Relaxed structures: amorphous Zr53Ta32Nb15 oxide

A learned potential made each cell by melting and quenching, and DFT then relaxed it at 0 K.

A cell of the glass, with its volume free (Nb4O67Ta10Zr16), relaxed in r2SCAN+rVV10:
97
Lattice="10.7905 0 0 0 10.7905 0 0 0 10.7905" pbc="T T T"
O 8.192 10.582 0.056
O 1.794 3.665 0.151
O 9.799 4.361 0.535
Nb 0.753 5.166 0.598
O 4.05 8.283 0.603
O 2.438 6.132 0.963
O 5.805 1.764 1.097
O 4.393 3.952 1.083
O 1.649 1.296 1.182
O 7.384 4.813 1.448
Nb 7.012 0.337 1.505
Zr 3.521 2.142 1.699
Nb 10.564 1.058 1.845
O 10.582 10.047 2.045
O 8.647 1.244 2.06
O 6.516 9.501 2.128
Ta 3.659 7.076 2.162
O 0.037 5.752 2.347
O 5.18 6.139 2.26
Zr 9.131 4.328 2.527
O 3.894 0.37 2.729
Zr 5.815 4.245 2.679
O 10.539 2.894 2.847
O 2.33 2.975 3.203
O 4.763 2.668 3.398
O 7.591 3.226 3.484
O 4.024 8.461 3.52
O 6.612 0.754 3.622
O 2.694 6.3 3.668
O 7.007 7.412 3.825
O 1.224 8.227 3.813
O 0.601 0.799 3.85
O 8.735 9.933 4.013
Zr 10.688 9.686 4.14
Zr 6.874 9.352 4.173
Ta 4.614 0.932 4.334
O 9.09 5.411 4.313
Zr 0.345 6.372 4.263
Nb 1.064 2.587 4.439
O 6.033 4.936 4.688
O 0.869 4.509 4.843
Ta 7.698 1.902 4.97
O 9.795 7.826 5.005
Ta 2.988 7.861 5.027
O 3.024 1.34 5.306
O 9.605 2.336 5.301
Zr 7.495 6.325 5.307
O 5.296 10.206 5.446
O 5.795 2.09 5.675
O 1.647 6.644 6.004
O 2.384 9.337 6.029
O 7.751 0.36 6.05
O 3.61 3.795 6.195
O 4.345 7.223 6.16
O 7.311 8.512 6.168
O 10.61 9.914 6.325
O 1.03 2.733 6.44
O 7.767 3.386 6.429
Zr 5.616 4.013 6.466
Ta 9.266 8.607 6.734
Zr 1.931 4.756 6.818
O 8.785 6.66 7.017
Ta 9.662 3.27 7.054
O 6.27 5.772 7.182
Zr 3.286 1.875 7.274
O 10.759 4.836 7.437
Zr 6.402 10.21 7.351
Zr 1.433 9.414 7.83
O 1.93 0.605 7.966
O 10.621 7.923 8.002
O 4.704 0.494 8.135
Zr 4.763 6.888 8.11
O 9.735 1.878 8.219
O 8.429 9.64 8.192
O 4.911 3.076 8.368
O 3.173 5.571 8.353
O 7.165 0.911 8.64
O 2.248 3.138 8.568
O 8.726 4.45 8.615
O 3.084 8.377 8.602
O 5.585 8.702 8.629
Ta 9.716 6.167 8.66
O 0.027 10.333 9.184
Ta 9.111 0.333 9.327
Ta 5.664 1.656 9.704
O 5.4 5.564 9.749
O 0.493 6.109 9.803
Zr 1.476 1.423 9.896
Zr 3.662 4.203 9.899
O 8.429 6.665 9.895
O 6.897 3.024 10.043
Ta 4.108 9.438 9.967
Zr 7.305 4.958 10.209
O 2.582 10.443 10.199
O 3.715 2.01 10.311
O 5.54 10.62 10.545
O 10.289 1.455 10.69

A cell of the glass, with its volume free (Nb5O67Ta9Zr16), relaxed in r2SCAN+rVV10:
97
Lattice="10.8929 0 0 0 10.8929 0 0 0 10.8929" pbc="T T T"
O 6.049 0.336 0.048
Zr 3.797 0.389 0.082
O 2.769 2.154 0.246
O 5.369 8.029 0.251
Nb 0.838 2.705 0.446
Ta 9.582 8.316 0.44
O 10.154 3.77 0.994
O 2.556 6.85 1.052
Zr 3.797 3.811 1.242
O 1.809 4.333 1.161
O 0.161 7.368 1.263
O 8.24 7.356 1.409
O 9.69 9.823 1.492
O 7.928 4.745 1.587
O 0.46 1.44 1.8
O 5.056 2.248 1.764
O 4.274 10.475 1.831
Ta 6.527 0.841 1.888
O 8.064 1.867 1.905
Zr 5.235 8.741 2.061
O 6.85 9.911 2.341
O 1.6 9.539 2.446
Ta 1.785 7.639 2.627
O 4.779 4.68 2.763
Zr 0.102 10.696 2.831
Zr 9.072 3.573 2.913
Ta 7.76 6.291 2.925
O 5.987 7.02 3.06
O 2.816 2.938 3.171
O 3.626 7.985 3.291
O 9.67 5.664 3.397
O 2.284 5.81 3.472
O 6.09 1.182 3.803
O 0.088 3.438 3.89
Zr 4.738 2.767 4.026
O 7.352 4.717 3.967
O 0.394 7.651 3.986
Zr 4.313 6.158 4.12
Ta 1.884 4.105 4.409
O 8.728 2.378 4.48
O 8.256 7.392 4.468
O 0.105 0.494 4.683
O 8.222 10.58 4.76
O 3.726 4.378 5.111
Ta 10.197 6.501 5.172
O 3.988 1.462 5.437
Zr 7.183 1.424 5.545
O 6.216 3.184 5.524
Zr 10.475 2.167 5.56
O 0.987 5.592 5.608
O 6.063 8.822 5.585
Nb 7.95 9.032 5.62
O 5.644 6.349 5.73
O 1.599 2.932 5.909
O 9.121 5.075 5.931
O 3.252 7.134 6.085
O 9.71 8.199 6.145
Zr 7.14 5.028 6.152
Ta 4.837 7.986 6.816
O 3.906 9.714 6.756
O 8.712 1.656 6.877
Ta 3.985 0.683 7.129
O 6.063 0.67 7.155
Ta 1.715 6.662 7.361
O 10.694 2.845 7.529
O 10.717 6.513 7.501
O 1.564 8.572 7.467
O 8.036 9.51 7.453
O 2.661 4.861 7.669
O 7.645 6.721 7.716
O 2.145 0.831 7.807
O 6.215 4.266 7.842
O 10.446 0.007 7.994
O 3.895 2.683 8.007
Zr 1.706 2.979 8.065
Zr 9.24 7.838 8.182
O 4.762 6.518 8.273
Nb 4.498 4.47 8.421
O 5.713 8.78 8.389
Nb 9.55 1.532 8.627
Zr 1.188 10.012 8.748
O 4.527 0.267 9.042
Zr 6.534 10.596 8.952
O 1.953 6.739 9.241
O 8.208 0.637 9.514
O 8.86 3.294 9.517
Zr 6.305 7.184 9.626
O 1.104 4.067 9.723
O 10.568 8.759 9.678
O 0.315 1.654 9.838
O 8.035 8.377 9.919
O 7.072 5.427 10.178
O 9.855 6.183 10.203
O 4.383 4.447 10.28
O 2.299 10.177 10.388
Nb 8.708 4.713 10.644
Zr 1.14 5.931 10.809

A cell of the glass, with its volume free (Nb4O67Ta10Zr16), relaxed in r2SCAN+rVV10:
97
Lattice="10.7629 0 0 0 10.7629 0 0 0 10.7629" pbc="T T T"
O 6.78 7.116 0.058
O 9.512 7.114 0.241
Nb 2.42 8.644 0.624
O 0.655 9.54 0.638
Zr 0.329 3.128 0.692
O 1.357 5.034 0.656
O 3.243 10.507 0.711
O 0.602 1.07 0.969
O 2.373 2.904 1.23
Nb 3.259 4.682 1.232
O 5.36 5.431 1.218
Ta 5.381 7.414 1.32
O 5.55 0.85 1.461
O 3.4 6.969 1.47
O 8.645 9.064 1.552
Zr 3.622 1.458 1.972
Zr 7.32 10.681 2.035
O 4.52 3.404 2.171
O 6.077 8.898 2.236
O 7.778 5.712 2.439
Zr 9.117 7.149 2.509
O 1.938 8.611 2.49
Zr 0.273 10.376 2.523
O 9.148 0.699 2.583
O 10.556 3.317 2.689
Zr 6.366 4.327 2.827
O 2.048 0.433 3.04
O 7.579 2.684 2.956
O 10.657 6.028 3.089
O 2.478 5.384 3.23
O 5.2 6.883 3.343
Zr 3.091 7.398 3.666
Ta 9.218 2.342 3.837
O 10.423 8.834 3.761
O 7.893 7.985 3.931
O 6.545 10.559 3.934
O 4.142 1.369 3.969
Ta 0.835 4.625 4.019
O 1.922 3.072 4.249
O 4.216 9.051 4.305
O 10.725 1.048 4.368
Ta 6.157 8.421 4.356
O 6.009 4.386 4.7
Zr 2.071 1.234 4.911
O 9.678 3.999 4.869
O 1.689 7.458 5.107
Nb 5.144 0.347 5.215
O 8.626 1.649 5.574
Ta 10.664 8.399 5.618
O 9.669 6.828 5.662
O 0.921 4.997 5.946
O 6.069 7.201 5.905
O 3.724 5.688 6.012
O 1.015 10.246 5.955
O 6.086 9.595 6.069
O 3.432 0.163 6.162
O 5.636 1.705 6.324
O 9.35 9.654 6.286
Ta 10.032 0.659 6.382
Zr 5.658 5.253 6.428
O 0.896 1.915 6.561
Ta 9.514 5.128 6.656
O 7.731 4.871 6.934
Zr 2.217 6.45 6.975
O 0.951 8.158 7.34
O 3.553 8.018 7.477
Zr 2.436 9.678 7.473
O 3.189 2.648 7.574
O 10.07 3.561 7.698
Zr 5.671 8.389 7.684
Ta 1.443 3.202 7.927
O 5.396 3.96 8.12
O 9.843 0.962 8.222
Ta 5.131 2.112 8.198
O 9.985 6.168 8.19
O 5.615 6.446 8.314
O 4.735 10.218 8.418
O 1.677 5.063 8.453
O 6.931 1.789 8.666
O 7.412 8.485 8.66
O 1.641 10.528 9.071
Zr 8.651 2.858 9.152
O 1.078 2.344 9.518
O 9.645 9.655 9.682
O 4.442 1.7 9.899
Zr 5.826 5.207 9.858
Nb 0.09 0.316 10.017
Zr 0.173 6.065 9.952
O 7.319 4.041 10.102
O 1.742 7.531 10.08
O 9.963 4.289 10.245
O 3.822 4.679 10.257
Ta 8.267 8.567 10.34
Zr 5.032 10.571 10.411
O 9.417 1.759 10.596
O 4.466 8.494 10.693
O 7.014 10.069 10.759

A cell of the glass, with its volume free (Nb5O67Ta9Zr16), relaxed in r2SCAN+rVV10:
97
Lattice="10.7627 0 0 0 10.7627 0 0 0 10.7627" pbc="T T T"
O 6.537 7.723 0.293
Ta 5.981 9.505 0.304
O 10.072 9.27 0.511
O 2.629 0.236 0.7
Zr 1.533 4.975 0.69
O 8.552 6.201 0.711
Zr 3.895 1.858 0.789
O 7.537 10.227 1.052
O 5.881 1.557 1.187
O 7.921 3.509 1.358
O 10.514 4.115 1.393
O 0.641 6.752 1.531
Ta 0.908 8.536 1.604
O 4.879 9.623 1.776
O 10.081 1.245 1.854
O 4.736 3.61 1.983
O 1.967 3.217 2.255
Zr 8.84 5.088 2.335
Ta 6.549 2.833 2.393
O 2.91 5.819 2.422
Zr 8.759 10.562 2.516
Nb 0.169 2.669 2.644
O 2.451 8.694 2.774
O 3.668 1.364 2.932
O 10.451 9.28 2.957
O 7.617 1.453 3.325
Zr 3.92 10.201 3.396
O 7.175 4.624 3.468
O 7.761 8.73 3.479
Zr 3.523 3.49 3.594
O 9.999 3.851 3.843
O 9.529 6.464 3.813
Nb 3.037 6.823 3.922
O 4.615 8.025 3.959
O 0.646 1.566 4.237
O 5.606 2.779 4.337
O 5.756 10.427 4.439
O 4.319 5.175 4.63
O 1.241 7.322 4.553
O 1.941 4.862 4.655
Zr 9.618 8.38 4.67
O 9.057 10.687 4.669
Ta 6.364 8.436 4.819
Zr 0.013 5.443 5.134
Zr 6.856 1.241 5.335
Zr 6.224 4.642 5.324
O 6.544 6.606 5.289
O 3.041 10.536 5.322
O 3.112 2.789 5.53
Ta 10.566 0.689 5.651
O 0.332 9.583 5.849
O 8.046 8.629 5.932
O 3.326 7.104 6.068
O 7.387 3.235 6.287
O 10.148 7.165 6.282
Nb 3.182 1.174 6.478
O 9.374 1.813 6.521
Zr 3.054 4.882 6.536
Zr 1.483 8.006 6.615
O 5.623 8.89 6.603
O 9.846 4.567 6.717
O 5.063 1.401 6.763
O 1.206 1.304 6.915
O 7.189 0.271 7.033
O 1.267 5.861 6.976
O 5.019 4.414 7.171
Ta 8.738 3.246 7.772
Zr 7.608 9.063 7.819
Zr 4.47 7.815 7.898
O 2.794 9.091 7.88
O 2.497 3.485 8.027
Zr 10.294 6.07 8.264
O 9.368 10.112 8.295
O 3.613 6.048 8.362
O 3.117 0.89 8.473
O 6.452 7.385 8.455
O 0.55 7.957 8.46
Zr 5.969 1.164 8.637
O 10.372 2.749 8.755
O 8.51 5.007 8.766
Ta 1.38 2.155 8.874
O 7.504 2.373 8.899
O 8.897 7.622 9.053
Ta 4.528 4.504 9.224
O 6.702 10.121 9.304
O 0.972 0.132 9.365
Nb 10.553 9.379 9.464
O 4.762 2.661 9.606
O 0.626 5.432 9.776
O 4.354 8.678 9.81
Ta 2.975 10.081 9.785
O 6.103 5.135 9.97
Nb 7.504 6.453 9.955
O 4.704 0.269 10.232
O 1.927 2.657 10.56
O 1.73 8.753 10.629
O 3.374 4.79 10.65

A cell of the glass, with its volume free (Nb4O67Ta10Zr16), relaxed in r2SCAN+rVV10:
97
Lattice="10.7845 0 0 0 10.7845 0 0 0 10.7845" pbc="T T T"
Zr 9.449 8.548 0.062
O 7.468 9.328 0.239
O 10.207 3.044 0.304
Nb 5.988 3.368 0.544
O 4.62 4.812 0.502
O 4.81 2.015 1.122
O 1.994 3.649 1.146
O 2.741 9.209 1.143
Nb 4.022 0.268 1.255
Zr 9.312 1.311 1.34
O 7.591 2.56 1.331
O 9.167 5.403 1.49
O 5.782 7.585 1.592
O 0.126 7.781 1.565
O 8.444 7.681 1.679
O 0.576 1.351 1.819
O 2.621 6.149 1.795
O 5.487 10.131 1.833
O 6.399 4.663 2.085
Zr 4.772 6.022 2.316
O 8.382 10.774 2.365
Zr 1.864 8.202 2.565
Zr 7.306 9.152 2.557
O 3.011 0.536 2.813
Zr 8.199 4.133 2.798
Ta 1.861 4.568 2.833
O 0.162 5.229 3.018
Ta 9.729 6.905 2.968
O 9.391 2.551 3.162
O 3.894 4.339 3.195
O 1.026 9.776 3.525
Ta 1.312 0.939 3.634
O 3.63 7.776 3.566
O 1.864 2.828 3.838
O 9.09 8.608 3.782
O 8.446 5.883 4.033
O 5.747 6.459 4.104
O 0.476 7.401 4.235
O 6.251 9.208 4.313
O 10.246 0.651 4.49
O 7.543 3.56 4.653
O 4.531 1.904 4.79
O 2.192 5.195 4.762
O 7.337 0.79 5.034
Nb 8.756 1.898 4.988
Ta 3.681 3.556 5.005
Ta 4.929 8.041 4.961
Zr 10.337 9.389 5.231
O 1.888 0.634 5.496
Zr 6.926 5.38 5.536
O 4.169 9.761 5.737
O 5.094 4.51 5.761
Zr 1.606 6.727 5.939
Zr 5.523 0.636 6.018
O 1.396 8.841 6.129
O 3.625 7.1 6.179
O 8.707 8.37 6.261
O 6.101 7.337 6.514
O 8.984 2.583 6.65
O 2.834 3.339 6.671
O 10.614 6.625 6.89
Ta 2.57 10.313 6.882
O 9.97 10.65 6.892
O 6.02 2.293 7.151
O 7.443 4.914 7.342
O 6.623 10.136 7.308
O 3.847 0.904 7.493
Nb 7.536 8.627 7.616
Zr 4.128 2.937 8.128
Zr 4.416 6.965 8.068
O 3.41 8.879 8.1
Zr 7.584 3.114 8.189
O 2.067 6.282 8.157
O 1.393 10.409 8.42
O 10.017 4.665 8.646
O 4.266 5.032 8.611
Ta 10.002 0.308 8.708
Ta 0.213 6.44 8.718
O 8.924 9.247 8.846
O 8.547 1.421 9.03
O 6.228 7.73 8.963
O 0.422 1.798 9.106
O 5.76 2.861 9.527
O 2.696 3.192 9.62
O 0.644 8.152 9.658
Zr 2.41 9.274 9.839
O 9.314 6.728 9.891
O 7.723 4.175 10.118
O 3.717 7.302 10.095
Zr 2.863 5.28 10.299
O 4.401 10.153 10.258
O 0.827 5.42 10.38
Ta 9.487 4.736 10.473
Ta 1.333 2.238 10.693
Zr 5.653 8.635 10.697
O 10.092 10.589 10.717
O 2.359 0.673 10.778

A cell of the glass, with its volume free (Nb5O67Ta9Zr16), relaxed in r2SCAN+rVV10:
97
Lattice="10.6811 0 0 0 10.6811 0 0 0 10.6811" pbc="T T T"
O 6.173 2.357 0.12
O 9.521 5.527 0.097
O 8.634 8.048 0.098
O 1.186 1.395 0.345
Zr 3.502 4.118 0.4
O 6.056 7.48 0.372
O 0.806 7.807 0.408
Zr 5.093 9.303 0.625
O 5.402 4.896 0.8
O 2.931 9.831 0.935
Zr 7.735 6.401 1.02
O 9.712 2.769 1.056
Zr 0.34 6.023 1.315
O 1.867 4.608 1.417
Zr 9.855 9.138 1.371
Ta 6.273 3.239 1.699
O 7.791 4.471 1.986
O 5.916 10.373 2.012
O 4.481 2.948 2.227
O 4.174 8.04 2.151
O 9.467 7.114 2.308
O 7.466 2.029 2.674
Ta 2.394 8.85 2.714
O 8.433 9.508 2.742
O 0.633 9.663 2.727
Nb 9.319 3.287 2.828
O 1.652 6.995 2.832
O 6.858 6.957 2.836
O 10.611 4.674 2.974
O 2.807 0.125 3.458
O 10.113 1.742 3.49
Zr 6.966 0.135 3.596
O 3.933 5.268 3.611
Zr 1.956 5.04 3.74
Zr 5.009 7.048 3.737
O 2.285 2.991 3.889
Zr 8.394 7.84 4.1
O 5.131 0.96 4.177
Zr 1.158 1.068 4.311
Zr 4.278 2.864 4.435
O 3.132 8.571 4.419
O 5.577 9.114 4.544
O 6.126 3.691 4.579
O 8.78 4.032 4.627
Nb 4.028 10.316 5.114
O 9.963 7.375 5.192
O 8.062 9.682 5.205
O 7.393 1.404 5.345
O 6.894 7.109 5.328
O 1.789 5.692 5.666
O 4.356 6.826 5.723
O 10.517 0.134 5.77
O 0.922 2.378 5.839
Nb 7.567 3.373 5.797
O 2.127 10.443 5.82
O 3.774 1.538 6.022
Nb 8.704 0.36 6.417
O 4.134 3.852 6.353
Ta 5.729 7.984 6.583
O 9.097 2.28 6.787
Zr 0.283 6.804 6.768
O 4.631 9.564 6.812
O 10.214 4.879 7.073
Zr 3.395 5.542 7.115
O 7.508 4.417 7.318
Ta 0.262 3.131 7.383
O 1.404 8.464 7.42
Ta 1.075 10.352 7.411
Ta 3.733 2.496 7.802
O 9.82 9.799 7.766
O 7.485 0.065 7.871
O 2.057 3.618 7.86
O 5.062 6.619 7.905
O 7.032 8.134 7.91
O 5.542 1.99 8.091
O 2.72 0.818 8.162
O 1.888 6.262 8.315
O 9.542 7.062 8.307
O 0.282 1.345 8.392
Zr 8.828 5.202 8.787
O 4.254 4.547 8.978
Zr 8.434 8.968 9.003
O 10.057 3.49 9.193
Nb 6.509 0.966 9.413
O 1.563 9.845 9.385
Zr 2.173 7.831 9.533
O 4.143 8.198 9.601
O 8.23 1.711 9.652
O 7.088 5.684 9.736
Ta 5.11 6.327 9.818
O 3.301 2.434 9.911
O 4.635 0.296 10.096
O 6.854 9.912 10.133
Ta 2.667 0.55 10.213
Ta 10.067 1.723 10.199
O 3.308 6.168 10.623
O 9.681 10.495 10.566
